Relaxed structures: In0.6875Ga0.3125As/CdS0.375Se0.625 on InP(110)

Each layer is strained to the substrate's lattice, and an alloy is one quasirandom cell.

A superlattice of the two layers (As32Cd32Ga10In22S12Se20), relaxed in r2SCAN:
128
Lattice="8.3226 0 0 0 11.77 0 0 0 34.4132" pbc="T T T"
As 6.247 4.414 1.008
As 2.082 10.299 1.004
In 4.172 0.019 1.112
As 2.074 4.469 1.053
In 8.298 5.965 1.102
In 8.309 0.013 1.229
In 4.185 5.955 1.213
As 6.233 10.231 1.203
As 4.158 1.551 3.207
In 6.247 3.086 3.249
As 8.227 7.551 3.162
In 2.086 8.968 3.24
In 2.075 3.092 3.263
As 4.26 7.508 3.338
Ga 6.246 8.962 3.303
As 0.002 1.5 3.395
In 4.179 0.043 5.334
As 2.186 4.683 5.345
As 6.146 4.655 5.346
In 8.314 6.104 5.325
Ga 8.31 0.04 5.387
Ga 4.183 6.115 5.367
As 6.337 10.323 5.38
As 1.988 10.393 5.439
As 8.314 1.5 7.358
As 4.168 1.555 7.444
In 2.077 3.084 7.422
In 6.246 3.077 7.414
As 0.003 7.627 7.445
As 4.163 7.582 7.361
Ga 2.079 8.958 7.431
Ga 6.247 8.95 7.451
In 4.18 6.084 9.549
In 8.309 6.078 9.545
As 2.09 10.3 9.482
In 4.18 0.056 9.562
In 8.305 0.057 9.564
As 2.075 4.539 9.594
As 6.253 4.509 9.58
As 6.232 10.227 9.582
As 4.159 1.516 11.719
As 8.23 7.549 11.685
Ga 6.246 8.948 11.712
In 2.087 8.961 11.733
As 0.003 1.463 11.805
In 2.078 3.068 11.76
In 6.245 3.061 11.76
As 4.26 7.501 11.773
Ga 8.309 0.055 13.831
As 2.183 4.69 13.826
As 6.14 4.653 13.846
Ga 4.181 6.125 13.805
In 8.307 6.107 13.84
As 6.337 10.328 13.788
In 4.183 0.058 13.881
As 1.989 10.411 13.92
As 8.32 1.485 15.811
In 2.085 3.033 15.848
As 4.155 7.54 15.808
Ga 2.069 8.89 15.839
Ga 6.255 8.872 15.789
In 6.231 3.009 15.858
As 4.155 1.518 16.017
As 0.007 7.568 15.985
Cd 4.091 5.918 17.856
Se 6.238 10.152 17.92
Cd 0.006 0.037 17.965
S 2.078 4.315 18.049
Cd 0.071 5.903 17.974
Se 2.081 10.138 17.989
Cd 4.153 0.009 18.104
Se 6.244 4.352 18.121
Cd 6.237 8.691 20.14
S 0.026 1.345 20.164
S 4.135 1.367 20.245
Cd 2.075 2.863 20.175
Se 4.135 7.147 20.203
Cd 6.248 2.773 20.265
Se 0.025 7.168 20.281
Cd 2.086 8.766 20.266
S 2.079 4.206 22.344
S 2.08 10.204 22.343
Se 6.241 10.187 22.309
Cd 0.054 11.719 22.289
Cd 4.106 11.714 22.339
S 6.241 4.215 22.355
Cd 0.001 5.654 22.413
Cd 4.157 5.662 22.368
Se 0.022 1.327 24.536
Cd 6.244 2.883 24.502
Se 0.022 7.182 24.55
Se 4.138 7.172 24.529
Cd 2.082 8.819 24.468
Cd 6.239 8.754 24.528
Se 4.138 1.339 24.561
Cd 2.076 2.954 24.556
Se 2.079 10.164 26.745
S 2.081 4.227 26.753
Se 6.241 4.228 26.762
Cd 0.06 5.751 26.751
Cd 4.1 5.757 26.751
Se 6.242 10.169 26.757
Cd 0.002 11.768 26.817
Cd 4.158 11.761 26.818
S 4.137 1.373 28.938
Cd 2.078 2.861 28.902
Cd 6.238 8.7 28.939
S 0.023 1.364 28.957
Cd 6.243 2.784 28.971
Se 4.136 7.146 28.981
Se 0.022 7.154 28.962
Cd 2.081 8.771 28.976
Cd 4.107 11.696 31.014
S 2.081 4.188 31.076
S 6.239 4.204 31.073
Cd 0.003 5.631 31.1
Cd 4.156 5.644 31.145
S 2.077 10.198 31.059
Se 6.241 10.181 31.113
Cd 0.051 11.707 31.061
Se 4.153 1.354 33.243
Se 0.007 7.24 33.201
Cd 2.082 8.886 33.24
Se 0.004 1.336 33.325
Cd 2.075 2.997 33.332
Cd 6.245 2.962 33.281
Se 4.151 7.223 33.283
Cd 6.238 8.849 33.405
